Relaxed crystal structures

Zr5N6 (R-3m), relaxed in r2SCAN:
{"group": "R-3m", "cell": {"a": 3.296, "c": 47.001}, "sites": [["Zr", "3a", 0, 0, 0], ["Zr", "6c", 0, 0, 0.7225], ["Zr", "6c", 0, 0, 0.45], ["N", "6c", 0, 0, 0.3621], ["N", "6c", 0, 0, 0.081], ["N", "6c", 0, 0, 0.7986]]}

Zr7N8 (R-3m), relaxed in r2SCAN:
{"group": "R-3m", "cell": {"a": 3.332, "c": 57.269}, "sites": [["Zr", "3a", 0, 0, 0], ["Zr", "6c", 0, 0, 0.3784], ["Zr", "6c", 0, 0, 0.7575], ["Zr", "6c", 0, 0, 0.1408], ["N", "6c", 0, 0, 0.689], ["N", "6c", 0, 0, 0.0685], ["N", "6c", 0, 0, 0.4446], ["N", "6c", 0, 0, 0.8178]]}

Hf2Zr5N8 (R-3m), relaxed in r2SCAN:
{"group": "R-3m", "cell": {"a": 3.325, "c": 56.987}, "sites": [["Zr", "3a", 0, 0, 0], ["Zr", "6c", 0, 0, 0.3787], ["Zr", "6c", 0, 0, 0.758], ["Hf", "6c", 0, 0, 0.1413], ["N", "6c", 0, 0, 0.6891], ["N", "6c", 0, 0, 0.0689], ["N", "6c", 0, 0, 0.4453], ["N", "6c", 0, 0, 0.8181]]}

Sc2Zr5N8 (R-3m), relaxed in r2SCAN:
{"group": "R-3m", "cell": {"a": 3.325, "c": 57.127}, "sites": [["Zr", "3a", 0, 0, 0], ["Zr", "6c", 0, 0, 0.3791], ["Sc", "6c", 0, 0, 0.7601], ["Zr", "6c", 0, 0, 0.1406], ["N", "6c", 0, 0, 0.6902], ["N", "6c", 0, 0, 0.0665], ["N", "6c", 0, 0, 0.4441], ["N", "6c", 0, 0, 0.8176]]}

Y9Zr10N20 (R-3m), relaxed in r2SCAN:
{"group": "R-3m", "cell": {"a": 3.361, "c": 157.815}, "sites": [["Y", "3a", 0, 0, 0], ["Y", "6c", 0, 0, 0.7012], ["Y", "6c", 0, 0, 0.4025], ["Y", "6c", 0, 0, 0.1037], ["Y", "6c", 0, 0, 0.8061], ["Zr", "6c", 0, 0, 0.3506], ["Zr", "6c", 0, 0, 0.0519], ["Zr", "6c", 0, 0, 0.7532], ["Zr", "6c", 0, 0, 0.4545], ["Zr", "6c", 0, 0, 0.1574], ["N", "6c", 0, 0, 0.676], ["N", "6c", 0, 0, 0.0253], ["N", "6c", 0, 0, 0.3772], ["N", "6c", 0, 0, 0.7265], ["N", "6c", 0, 0, 0.0785], ["N", "6c", 0, 0, 0.4278], ["N", "6c", 0, 0, 0.7798], ["N", "6c", 0, 0, 0.1286], ["N", "6c", 0, 0, 0.48], ["N", "6c", 0, 0, 0.8277]]}

Y7Zr8N16 (R-3m), relaxed in r2SCAN:
{"group": "R-3m", "cell": {"a": 3.37, "c": 124.862}, "sites": [["Y", "3a", 0, 0, 0], ["Y", "6c", 0, 0, 0.377], ["Y", "6c", 0, 0, 0.7539], ["Y", "6c", 0, 0, 0.1324], ["Zr", "6c", 0, 0, 0.6885], ["Zr", "6c", 0, 0, 0.0655], ["Zr", "6c", 0, 0, 0.4426], ["Zr", "6c", 0, 0, 0.8217], ["N", "6c", 0, 0, 0.3451], ["N", "6c", 0, 0, 0.0319], ["N", "6c", 0, 0, 0.7221], ["N", "6c", 0, 0, 0.4089], ["N", "6c", 0, 0, 0.0991], ["N", "6c", 0, 0, 0.7854], ["N", "6c", 0, 0, 0.4748], ["N", "6c", 0, 0, 0.1595]]}

Y7Zr8N16 (R-3m), relaxed in PBEsol:
{"group": "R-3m", "cell": {"a": 3.343, "c": 123.78}, "sites": [["Y", "3a", 0, 0, 0], ["Y", "6c", 0, 0, 0.377], ["Y", "6c", 0, 0, 0.754], ["Y", "6c", 0, 0, 0.1323], ["Zr", "6c", 0, 0, 0.6885], ["Zr", "6c", 0, 0, 0.0656], ["Zr", "6c", 0, 0, 0.4427], ["Zr", "6c", 0, 0, 0.8216], ["N", "6c", 0, 0, 0.3451], ["N", "6c", 0, 0, 0.0319], ["N", "6c", 0, 0, 0.7221], ["N", "6c", 0, 0, 0.4089], ["N", "6c", 0, 0, 0.0992], ["N", "6c", 0, 0, 0.7856], ["N", "6c", 0, 0, 0.475], ["N", "6c", 0, 0, 0.1597]]}

Sc9Zr10N20 (R-3m), relaxed in r2SCAN:
{"group": "R-3m", "cell": {"a": 3.249, "c": 151.989}, "sites": [["Sc", "3a", 0, 0, 0], ["Sc", "6c", 0, 0, 0.701], ["Sc", "6c", 0, 0, 0.4019], ["Sc", "6c", 0, 0, 0.1028], ["Sc", "6c", 0, 0, 0.8049], ["Zr", "6c", 0, 0, 0.3505], ["Zr", "6c", 0, 0, 0.0515], ["Zr", "6c", 0, 0, 0.7524], ["Zr", "6c", 0, 0, 0.4534], ["Zr", "6c", 0, 0, 0.1561], ["N", "6c", 0, 0, 0.6753], ["N", "6c", 0, 0, 0.0257], ["N", "6c", 0, 0, 0.3762], ["N", "6c", 0, 0, 0.7267], ["N", "6c", 0, 0, 0.0772], ["N", "6c", 0, 0, 0.4276], ["N", "6c", 0, 0, 0.7782], ["N", "6c", 0, 0, 0.128], ["N", "6c", 0, 0, 0.4782], ["N", "6c", 0, 0, 0.8271]]}

Lu7Zr8N16 (R-3m), relaxed in PBEsol:
{"group": "R-3m", "cell": {"a": 3.301, "c": 121.795}, "sites": [["Lu", "3a", 0, 0, 0], ["Lu", "6c", 0, 0, 0.3769], ["Lu", "6c", 0, 0, 0.7537], ["Lu", "6c", 0, 0, 0.1318], ["Zr", "6c", 0, 0, 0.6885], ["Zr", "6c", 0, 0, 0.0653], ["Zr", "6c", 0, 0, 0.4423], ["Zr", "6c", 0, 0, 0.8212], ["N", "6c", 0, 0, 0.3446], ["N", "6c", 0, 0, 0.0322], ["N", "6c", 0, 0, 0.7215], ["N", "6c", 0, 0, 0.4091], ["N", "6c", 0, 0, 0.0985], ["N", "6c", 0, 0, 0.7854], ["N", "6c", 0, 0, 0.4742], ["N", "6c", 0, 0, 0.1596]]}

Lu7Zr8N16 (R-3m), relaxed in r2SCAN:
{"group": "R-3m", "cell": {"a": 3.331, "c": 123.096}, "sites": [["Lu", "3a", 0, 0, 0], ["Lu", "6c", 0, 0, 0.3768], ["Lu", "6c", 0, 0, 0.7536], ["Lu", "6c", 0, 0, 0.1318], ["Zr", "6c", 0, 0, 0.6885], ["Zr", "6c", 0, 0, 0.0653], ["Zr", "6c", 0, 0, 0.4423], ["Zr", "6c", 0, 0, 0.8213], ["N", "6c", 0, 0, 0.3446], ["N", "6c", 0, 0, 0.0322], ["N", "6c", 0, 0, 0.7215], ["N", "6c", 0, 0, 0.409], ["N", "6c", 0, 0, 0.0984], ["N", "6c", 0, 0, 0.7852], ["N", "6c", 0, 0, 0.4741], ["N", "6c", 0, 0, 0.1594]]}

Lu7Zr8N16 (R-3m), relaxed in r2SCAN:
{"group": "R-3m", "cell": {"a": 6.556, "c": 32.332}, "sites": [["Lu", "3b", 0, 0, 0.5], ["Lu", "9e", 0.5, 0, 0], ["Lu", "9d", 0.5, 0, 0.5], ["Zr", "6c", 0, 0, 0.2494], ["Zr", "18h", 0.5033, 0.4967, 0.2518], ["N", "6c", 0, 0, 0.1228], ["N", "6c", 0, 0, 0.3758], ["N", "18h", 0.4987, 0.5013, 0.1236], ["N", "18h", 0.4931, 0.5069, 0.3796]]}

Lu7Zr8N16 (Cmcm), relaxed in r2SCAN:
{"group": "Cmcm", "cell": {"a": 3.258, "b": 10.879, "c": 44.307}, "sites": [["Lu", "4c", 0, 0.5175, 0.25], ["Lu", "8f", 0, 0.6366, 0.0162], ["Lu", "8f", 0, 0.1819, 0.0798], ["Lu", "8f", 0, 0.7276, 0.1432], ["Zr", "8f", 0, 0.9096, 0.0482], ["Zr", "8f", 0, 0.4553, 0.1113], ["Zr", "8f", 0, -0.004, 0.1769], ["Zr", "8f", 0, 0.2599, 0.2097], ["N", "4a", 0, 0, 0], ["N", "8f", 0, 0.2782, 0.0324], ["N", "8f", 0, 0.5414, 0.064], ["N", "8f", 0, 0.8235, 0.0955], ["N", "8f", 0, 0.0842, 0.1278], ["N", "8f", 0, 0.3666, 0.1592], ["N", "8f", 0, 0.6323, 0.1904], ["N", "8f", 0, 0.8975, 0.2179], ["N", "4c", 0, 0.1658, 0.25]]}
